Relaxed crystal structures

YAl (Cmcm), relaxed in r2SCAN+rVV10:
{"group": "Cmcm", "cell": {"a": 3.883, "b": 11.579, "c": 4.374}, "sites": [["Y", "4c", 0, 0.1518, 0.25], ["Al", "4c", 0, 0.4326, 0.25]]}
